Relaxed structures: Fm-3m Au(110) on Ama2 Sr2GeSe4(100)

6 cells of Au(110) on 2 of Sr2GeSe4(100), with [1-1-1] along [001]; the film is strained by +4.9% and +4.5% in the plane and −4.2% along its normal. The learned potential PET-MAD placed the film on the substrate, for up to three pairs of terminations. DFT then relaxed up to 6 Å on each side of the interface, with the rest of the substrate held and the rest of the film rigid, and the same atoms of each slab alone.

The interface (Au48Ge8Se32Sr16), relaxed in r2SCAN+rVV10:
104
Lattice="4.2842 6.0814 0 -8.6325 6.0814 0 0 0 44.8" pbc="T T F"
Sr -8.513 6.021 7.019
Se -5.486 6.53 7.334
Se 1.458 6.851 7.257
Se -2.142 7.583 8.812
Se -2.486 4.255 9.037
Ge -4.462 7.771 9.072
Ge -2.149 1.953 9.187
Se -4.857 10.132 9.151
Se 0.225 1.731 9.264
Sr 0.637 4.69 9.32
Sr -5.51 4.27 9.546
Se -5.17 6.9 11.161
Se 1.234 7.047 11.16
Sr -2.142 6.195 11.632
Sr -4.351 12.145 11.71
Se -0.351 3.495 12.336
Se -2.526 9.577 12.336
Sr -2.434 2.212 14.284
Ge -6.107 4.638 14.284
Ge 0.352 4.638 14.284
Se -3.778 5.083 14.284
Se 2.68 5.083 14.284
Se -7.174 6.765 14.284
Se -0.715 6.765 14.284
Sr -4.608 8.293 14.284
Se -0.351 3.495 16.232
Se -2.526 9.577 16.232
Sr 0.001 0.002 16.858
Sr -2.173 6.083 16.858
Se -5.223 6.927 17.483
Se 1.236 6.927 17.483
Se 0.153 1.604 19.431
Ge -2.209 1.893 19.431
Se -2.574 4.235 19.431
Sr -5.73 4.534 19.431
Sr 0.728 4.534 19.431
Se -2.021 7.685 19.431
Ge -4.383 7.974 19.431
Se -4.748 10.316 19.431
Se -5.223 6.927 21.38
Se 1.236 6.927 21.38
Sr -2.174 6.071 21.973
Sr -8.534 6.19 22.126
Se -0.145 3.479 22.481
Se -2.708 9.641 22.588
Sr -2.384 2.18 24.339
Se -3.897 4.885 24.32
Sr -4.98 8.359 24.306
Ge 0.489 4.72 24.41
Se -0.652 6.794 24.447
Ge -6.215 4.434 24.662
Se 2.76 5.228 24.744
Se -7.179 6.522 25.28
Se -0.302 3.35 26.18
Se -2.818 9.042 26.411
Sr -2.364 5.895 26.661
Au -7.106 6.463 28.057
Au 3.053 5.449 28.246
Au -1.088 8.582 28.249
Au -4.486 7.604 28.307
Au -2.708 3.316 28.371
Au 0.062 4.526 28.368
Au -4.722 5.084 29.443
Au -0.532 1.858 29.484
Au 0.872 6.946 29.451
Au -6.429 9.133 29.52
Au -3.433 10.14 29.502
Au -1.979 6.207 29.645
Au -6.894 6.595 30.843
Au -2.552 3.638 31.048
Au 0.219 4.593 31.043
Au 3.053 5.564 30.997
Au -4.015 7.711 31.005
Au -1.13 8.739 30.993
Au -0.417 2.063 32.288
Au -4.764 5.186 32.287
Au 1.014 7.191 32.301
Au -6.218 9.128 32.312
Au -3.326 10.248 32.299
Au -1.867 6.196 32.379
Au -2.573 3.65 33.756
Au 0.294 4.663 33.756
Au 3.16 5.677 33.756
Au -6.889 6.69 33.756
Au -4.023 7.704 33.756
Au -1.156 8.717 33.756
Au -0.416 2.128 35.057
Au -4.732 5.168 35.057
Au -1.865 6.182 35.057
Au 1.002 7.196 35.057
Au -6.181 9.223 35.057
Au -3.315 10.236 35.057
Au -2.577 3.648 36.684
Au 0.29 4.661 36.684
Au 3.157 5.675 36.684
Au -6.893 6.688 36.684
Au -4.026 7.702 36.684
Au -1.159 8.716 36.684
Au -0.419 2.129 37.755
Au -4.735 5.17 37.755
Au -1.869 6.184 37.755
Au 0.998 7.197 37.755
Au -6.185 9.224 37.755
Au -3.318 10.238 37.755

The strained slab of Fm-3m Au(110) alone (Au48), relaxed in r2SCAN+rVV10:
48
Lattice="4.2842 6.0814 0 -8.6325 6.0814 0 0 0 23.04" pbc="T T F"
Au -2.816 3.988 6.84
Au 0.045 4.997 6.84
Au 2.921 6.011 6.838
Au -7.133 7.032 6.838
Au -4.266 8.053 6.839
Au -1.389 9.064 6.84
Au -0.637 2.419 7.844
Au 2.229 3.438 7.843
Au -4.947 5.473 7.838
Au -2.085 6.484 7.827
Au 0.784 7.486 7.838
Au -3.527 10.536 7.845
Au -2.641 3.63 9.521
Au 0.223 4.646 9.521
Au 3.093 5.663 9.52
Au -6.952 6.681 9.52
Au -4.084 7.694 9.52
Au -1.22 8.701 9.521
Au -0.456 2.075 10.747
Au -4.77 5.119 10.744
Au -1.908 6.13 10.743
Au 0.958 7.14 10.746
Au -6.219 9.174 10.746
Au -3.351 10.189 10.746
Au -2.596 3.606 12.232
Au 0.271 4.619 12.232
Au 3.137 5.633 12.232
Au -6.912 6.646 12.232
Au -4.046 7.66 12.232
Au -1.179 8.674 12.232
Au -0.439 2.084 13.533
Au -4.755 5.124 13.533
Au -1.888 6.138 13.533
Au 0.979 7.152 13.533
Au -6.204 9.179 13.533
Au -3.337 10.192 13.533
Au -2.599 3.604 15.16
Au 0.267 4.617 15.16
Au 3.134 5.631 15.16
Au -6.916 6.644 15.16
Au -4.049 7.658 15.16
Au -1.182 8.672 15.16
Au -0.442 2.085 16.231
Au -4.758 5.126 16.231
Au -1.891 6.14 16.231
Au 0.975 7.153 16.231
Au -6.208 9.18 16.231
Au -3.341 10.194 16.231
